Relaxed surfaces of CoSbS (P213)

Miller indices refer to the conventional cell with roughly a = 5.8 Å. A slab's termination, or an adsorbate's site, needn't be the most stable one. Unless it was free, the lattice is the bulk crystal's, which may come from another functional.

A (110) slab (12 Co, 12 S and 12 Sb atoms), relaxed in r2SCAN+rVV10 with the first 12 atoms held:
36
Lattice="5.8093 0 0 0 8.2156 0 0 0 25.5932" pbc="T T F"
Sb 0.738 6.162 11.248
Sb 3.643 4.108 11.281
Sb 5.071 1.01 12.292
S 0.708 3.055 12.292
Co 3.007 6.306 12.292
Co 2.803 2.054 12.436
S 2.197 0 13.344
S 5.101 6.162 13.293
Co 5.707 4.108 14.201
S 3.613 3.106 14.345
Sb 2.167 5.152 14.345
Co 0.102 8.071 14.345
Sb 2.864 0.068 7.038
Sb 0.673 2.297 7.012
Sb 5.021 5.035 8.129
Co 2.891 2.217 8.291
S 0.766 7.103 8.288
Co 2.826 6.197 8.504
S 5.062 2.004 9.098
S 2.178 4.106 9.261
Co 5.694 8.194 10.085
Co 0.082 3.969 10.228
S 3.65 7.225 10.234
Sb 2.137 1.032 10.281
Sb 0.72 2.029 15.318
Sb 3.654 0.113 15.5
Sb 5.174 5.038 16.43
S 0.827 7.126 16.391
Co 2.887 2.37 16.509
Co 2.878 6.169 16.567
Co 5.612 0.569 17.479
Co 0.583 3.071 17.463
S 2.32 4.284 17.534
S 4.529 2.301 18.065
S 3.842 7.465 18.18
Sb 1.951 1.095 18.634

A (211) slab (20 Co, 20 S and 20 Sb atoms), relaxed in r2SCAN+rVV10 with the first 18 atoms held:
60
Lattice="8.2156 0 0 0 10.062 0 0 0 25.8884" pbc="T T F"
S 5.16 2.086 11.192
Sb 7.172 4.605 11.197
Co 4.108 0.059 11.634
Co 0.144 0.059 11.883
S 1.001 5.44 12.378
Sb 3.098 7.959 12.383
S 0 2.086 13.015
Co 6.162 3.177 12.986
Sb 4.108 4.605 13.005
S 6.162 7.159 12.986
Sb 6.162 9.663 12.986
Co 1.91 3.413 13.069
Sb 3.064 1.251 13.569
S 1.053 8.794 13.564
Co 0 6.767 14.005
Co 4.252 6.767 14.255
S 5.109 2.086 14.75
Sb 7.205 4.605 14.755
Sb 2.977 4.014 7.493
S 1.175 2.255 7.672
S 0.126 9.347 7.697
Sb 4.423 1.095 8.029
Sb 6.199 6.437 8.224
S 6.242 3.874 8.337
Co 2.028 0.251 8.413
Co 0.317 7.343 8.408
Sb 3.016 7.978 8.615
Co 6.406 9.564 8.645
S 1.128 5.34 8.831
Co 0.014 3.422 9.265
Co 4.327 3.381 9.473
Sb 7.257 1.272 10.037
S 5.025 8.766 10.095
Co 2.058 6.532 10.525
S 2.127 0.44 10.575
Sb 2.116 2.943 10.609
S 4.098 5.448 10.603
Co 5.96 6.765 10.73
Sb 8.145 7.974 10.675
Sb 2.04 6.268 15.331
Co 6.002 0.07 15.44
Sb 8.159 1.265 15.355
S 2.076 3.779 15.36
Co 2.001 9.884 15.406
S 4.081 8.807 15.522
S 5.13 5.411 15.837
Sb 7.139 7.934 15.943
Co 4.187 3.436 16.351
Co 0.182 3.442 16.695
S 1.011 8.713 17.085
Sb 3.144 1.279 17.329
Co 6.076 6.298 17.531
Co 0.601 0.722 17.619
S 6.557 0.473 17.701
Co 1.818 6.767 17.699
S 8.168 5.563 17.764
Sb 6.188 2.969 17.85
Sb 4.131 7.943 17.96
Sb 3.603 5.094 18.306
S 1.274 2.6 18.455
